Relaxed surfaces of SrPb2Ir (Cmcm)

Miller indices refer to the conventional cell with roughly a = 4.5 Å, b = 11.6 Å, c = 8.0 Å. A slab's termination, or an adsorbate's site, needn't be the most stable one. Unless it was free, the lattice is the bulk crystal's, which may come from another functional.

A (010) slab (4 Ir, 8 Pb and 4 Sr atoms), relaxed in RPBE:
16
Lattice="4.5572 0 0 0 8.264 0 0 0 25.5762" pbc="T T F"
Sr 0 6.198 8.005
Pb 2.279 0.465 8.607
Pb 2.279 3.667 8.607
Ir 0 2.066 9.495
Ir 2.279 6.198 10.29
Pb 0 4.518 11.033
Pb 0 7.878 11.033
Sr 2.279 2.066 12.029
Sr 2.279 6.198 13.547
Pb 0 0.386 14.543
Pb 0 3.746 14.543
Ir 2.279 2.066 15.286
Ir 0 6.198 16.081
Pb 2.279 4.597 16.969
Pb 2.279 7.799 16.969
Sr 0 2.066 17.571

A (010) slab with C added as an adsorbate (1 C, 8 Ir, 16 Pb and 8 Sr atoms), relaxed in RPBE with the first 16 atoms held:
33
Lattice="-9.1145 0 0 -4.5572 -8.264 0 0 0 25.5762" pbc="T T F"
Sr -9.114 -2.066 6.755
Sr -4.557 -2.066 6.755
Pb -11.393 -7.799 7.357
Pb -6.836 -7.799 7.357
Pb -11.393 -4.597 7.357
Pb -6.836 -4.597 7.357
Ir -9.114 -6.198 8.245
Ir -4.557 -6.198 8.245
Ir -6.836 -2.066 9.04
Ir -2.279 -2.066 9.04
Pb -9.114 -3.746 9.783
Pb -4.557 -3.746 9.783
Pb -9.114 -0.386 9.783
Pb -4.557 -0.386 9.783
Sr -11.393 -6.198 10.779
Sr -6.836 -6.198 10.779
Sr -6.842 -2.065 12.308
Sr -2.272 -2.065 12.308
Pb -9.114 -7.811 13.2
Pb -4.557 -4.579 13.259
Pb -9.114 -4.474 13.309
Pb -4.557 -7.916 13.4
Ir -11.383 -6.208 14.04
Ir -6.846 -6.208 14.04
Ir -4.557 -2.092 14.704
Ir -9.114 -2.067 15.357
Pb -6.683 -3.677 15.731
Pb -2.431 -3.677 15.731
Pb -6.535 -0.338 15.762
Pb -2.58 -0.338 15.762
Sr -9.114 -5.843 16.396
Sr -4.557 -6.398 16.487
C -9.114 -0.828 16.635

A (010) slab with C added as an adsorbate (1 C, 8 Ir, 16 Pb and 8 Sr atoms), relaxed in RPBE with the first 16 atoms held:
33
Lattice="-9.1145 0 0 -4.5572 -8.264 0 0 0 25.5762" pbc="T T F"
Sr -9.114 -2.066 6.755
Sr -4.557 -2.066 6.755
Pb -11.393 -7.799 7.357
Pb -6.836 -7.799 7.357
Pb -11.393 -4.597 7.357
Pb -6.836 -4.597 7.357
Ir -9.114 -6.198 8.245
Ir -4.557 -6.198 8.245
Ir -6.836 -2.066 9.04
Ir -2.279 -2.066 9.04
Pb -9.114 -3.746 9.783
Pb -4.557 -3.746 9.783
Pb -9.114 -0.386 9.783
Pb -4.557 -0.386 9.783
Sr -11.393 -6.198 10.779
Sr -6.836 -6.198 10.779
Sr -6.853 -2.066 12.174
Sr -2.29 -2.066 12.477
Pb -9.169 -7.876 13.317
Pb -4.435 -7.806 13.255
Pb -8.993 -4.589 13.255
Pb -4.612 -4.52 13.317
Ir -6.779 -6.303 14.082
Ir -11.336 -6.093 14.082
Ir -8.905 -2.066 14.745
Ir -5.115 -2.066 14.992
C -3.407 -2.066 15.547
Pb -10.816 -3.794 15.883
Pb -7.089 -3.831 15.934
Pb -7.089 -0.301 15.934
Pb -1.701 -0.338 15.883
Sr -8.953 -6.667 16.426
Sr -4.396 -5.729 16.426

A (010) slab with C added as an adsorbate (1 C, 8 Ir, 16 Pb and 8 Sr atoms), relaxed in RPBE with the first 16 atoms held:
33
Lattice="-9.1145 0 0 -4.5572 -8.264 0 0 0 25.5762" pbc="T T F"
Sr -9.114 -2.066 6.755
Sr -4.557 -2.066 6.755
Pb -11.393 -7.799 7.357
Pb -6.836 -7.799 7.357
Pb -11.393 -4.597 7.357
Pb -6.836 -4.597 7.357
Ir -9.114 -6.198 8.245
Ir -4.557 -6.198 8.245
Ir -6.836 -2.066 9.04
Ir -2.279 -2.066 9.04
Pb -9.114 -3.746 9.783
Pb -4.557 -3.746 9.783
Pb -9.114 -0.386 9.783
Pb -4.557 -0.386 9.783
Sr -11.393 -6.198 10.779
Sr -6.836 -6.198 10.779
Sr -6.855 -2.066 12.259
Sr -2.259 -2.066 12.259
Pb -4.557 -7.792 13.235
Pb -9.114 -4.604 13.235
Pb -9.114 -7.974 13.413
Pb -4.557 -4.422 13.413
Ir -11.393 -6.198 14.031
Ir -6.836 -6.198 14.031
Ir -9.114 -2.066 14.682
Pb -11.152 -3.728 15.769
Pb -7.077 -3.728 15.769
Pb -7.077 -0.404 15.769
Pb -2.038 -0.404 15.769
Ir -4.557 -2.066 15.871
Sr -9.114 -6.493 16.434
Sr -4.557 -5.903 16.434
C -4.557 -2.066 17.583

A (010) slab with C added as an adsorbate (1 C, 8 Ir, 16 Pb and 8 Sr atoms), relaxed in RPBE with the first 16 atoms held:
33
Lattice="-9.1145 0 0 -4.5572 -8.264 0 0 0 25.5762" pbc="T T F"
Sr -9.114 -2.066 6.755
Sr -4.557 -2.066 6.755
Pb -11.393 -7.799 7.357
Pb -6.836 -7.799 7.357
Pb -11.393 -4.597 7.357
Pb -6.836 -4.597 7.357
Ir -9.114 -6.198 8.245
Ir -4.557 -6.198 8.245
Ir -6.836 -2.066 9.04
Ir -2.279 -2.066 9.04
Pb -9.114 -3.746 9.783
Pb -4.557 -3.746 9.783
Pb -9.114 -0.386 9.783
Pb -4.557 -0.386 9.783
Sr -11.393 -6.198 10.779
Sr -6.836 -6.198 10.779
Sr -2.279 -2.066 12.064
Sr -6.836 -2.066 12.31
Pb -9.022 -7.873 13.414
Pb -4.65 -7.873 13.414
Pb -9.207 -4.523 13.414
Pb -4.465 -4.523 13.414
Ir -11.393 -6.273 14.172
Ir -6.836 -6.123 14.172
C -2.279 -2.066 14.754
Ir -9.53 -2.066 14.88
Ir -4.142 -2.066 14.88
Pb -6.836 -3.63 15.755
Pb -6.836 -0.502 15.755
Pb -2.279 -3.927 16.331
Pb -2.279 -0.205 16.331
Sr -9.114 -6.198 16.471
Sr -4.557 -6.198 16.471

A (010) slab with CH3 added as an adsorbate (1 C, 3 H, 8 Ir, 16 Pb and 8 Sr atoms), relaxed in RPBE with the first 16 atoms held:
36
Lattice="-9.1145 0 0 -4.5572 -8.264 0 0 0 25.5762" pbc="T T F"
Sr -9.114 -2.066 6.755
Sr -4.557 -2.066 6.755
Pb -11.393 -7.799 7.357
Pb -6.836 -7.799 7.357
Pb -11.393 -4.597 7.357
Pb -6.836 -4.597 7.357
Ir -9.114 -6.198 8.245
Ir -4.557 -6.198 8.245
Ir -6.836 -2.066 9.04
Ir -2.279 -2.066 9.04
Pb -9.114 -3.746 9.783
Pb -4.557 -3.746 9.783
Pb -9.114 -0.386 9.783
Pb -4.557 -0.386 9.783
Sr -11.393 -6.198 10.779
Sr -6.836 -6.198 10.779
Sr -2.277 -2.083 12.274
Sr -6.835 -2.049 12.274
Pb -9.114 -7.864 13.312
Pb -4.554 -7.864 13.312
Pb -9.114 -4.532 13.312
Pb -4.554 -4.532 13.312
Ir -6.834 -6.198 13.972
Ir -11.393 -6.198 14.059
Ir -9.112 -2.066 14.798
Ir -4.555 -2.066 14.798
Pb -6.834 -3.56 15.617
Pb -2.277 -0.572 15.617
Pb -2.274 -3.779 15.697
Pb -6.831 -0.353 15.697
Sr -8.775 -6.198 16.525
Sr -4.874 -6.198 16.519
C -6.757 -6.198 18.509
H -6.212 -7.086 18.898
H -6.212 -5.31 18.898
H -7.684 -6.198 19.123

A (010) slab with CH3 added as an adsorbate (1 C, 3 H, 8 Ir, 16 Pb and 8 Sr atoms), relaxed in RPBE with the first 16 atoms held:
36
Lattice="-9.1145 0 0 -4.5572 -8.264 0 0 0 25.5762" pbc="T T F"
Sr -9.114 -2.066 6.755
Sr -4.557 -2.066 6.755
Pb -11.393 -7.799 7.357
Pb -6.836 -7.799 7.357
Pb -11.393 -4.597 7.357
Pb -6.836 -4.597 7.357
Ir -9.114 -6.198 8.245
Ir -4.557 -6.198 8.245
Ir -6.836 -2.066 9.04
Ir -2.279 -2.066 9.04
Pb -9.114 -3.746 9.783
Pb -4.557 -3.746 9.783
Pb -9.114 -0.386 9.783
Pb -4.557 -0.386 9.783
Sr -11.393 -6.198 10.779
Sr -6.836 -6.198 10.779
Sr -6.867 -2.066 12.281
Sr -2.248 -2.066 12.281
Pb -4.557 -7.811 13.24
Pb -9.114 -4.577 13.24
Pb -9.114 -7.997 13.368
Pb -4.557 -4.402 13.376
Ir -11.39 -6.194 13.995
Ir -6.839 -6.194 13.995
Ir -9.114 -2.054 14.732
Ir -4.557 -2.083 15.366
Pb -6.975 -3.697 15.687
Pb -2.139 -3.697 15.687
Pb -6.953 -0.427 15.68
Pb -2.161 -0.427 15.68
Sr -9.114 -6.33 16.327
Sr -4.557 -6.049 16.325
C -4.557 -2.23 17.52
H -4.557 -3.277 17.881
H -5.444 -1.759 17.976
H -3.67 -1.759 17.976

A (010) slab (8 Ir, 16 Pb and 8 Sr atoms), relaxed in RPBE with the first 16 atoms held:
32
Lattice="-9.1145 0 0 -4.5572 -8.264 0 0 0 25.5762" pbc="T T F"
Sr -9.114 -2.066 6.755
Sr -4.557 -2.066 6.755
Pb -11.393 -7.799 7.357
Pb -6.836 -7.799 7.357
Pb -11.393 -4.597 7.357
Pb -6.836 -4.597 7.357
Ir -9.114 -6.198 8.245
Ir -4.557 -6.198 8.245
Ir -6.836 -2.066 9.04
Ir -2.279 -2.066 9.04
Pb -9.114 -3.746 9.783
Pb -4.557 -3.746 9.783
Pb -9.114 -0.386 9.783
Pb -4.557 -0.386 9.783
Sr -11.393 -6.198 10.779
Sr -6.836 -6.198 10.779
Sr -6.836 -2.067 12.294
Sr -2.279 -2.065 12.294
Pb -9.117 -7.883 13.278
Pb -4.555 -7.882 13.278
Pb -9.117 -4.513 13.278
Pb -4.555 -4.513 13.278
Ir -11.394 -6.198 14.022
Ir -6.836 -6.198 14.012
Ir -9.114 -2.066 14.833
Ir -4.557 -2.066 14.833
Pb -6.836 -3.677 15.677
Pb -2.278 -3.661 15.69
Pb -6.836 -0.471 15.69
Pb -2.278 -0.455 15.677
Sr -9.116 -6.198 16.287
Sr -4.554 -6.198 16.287
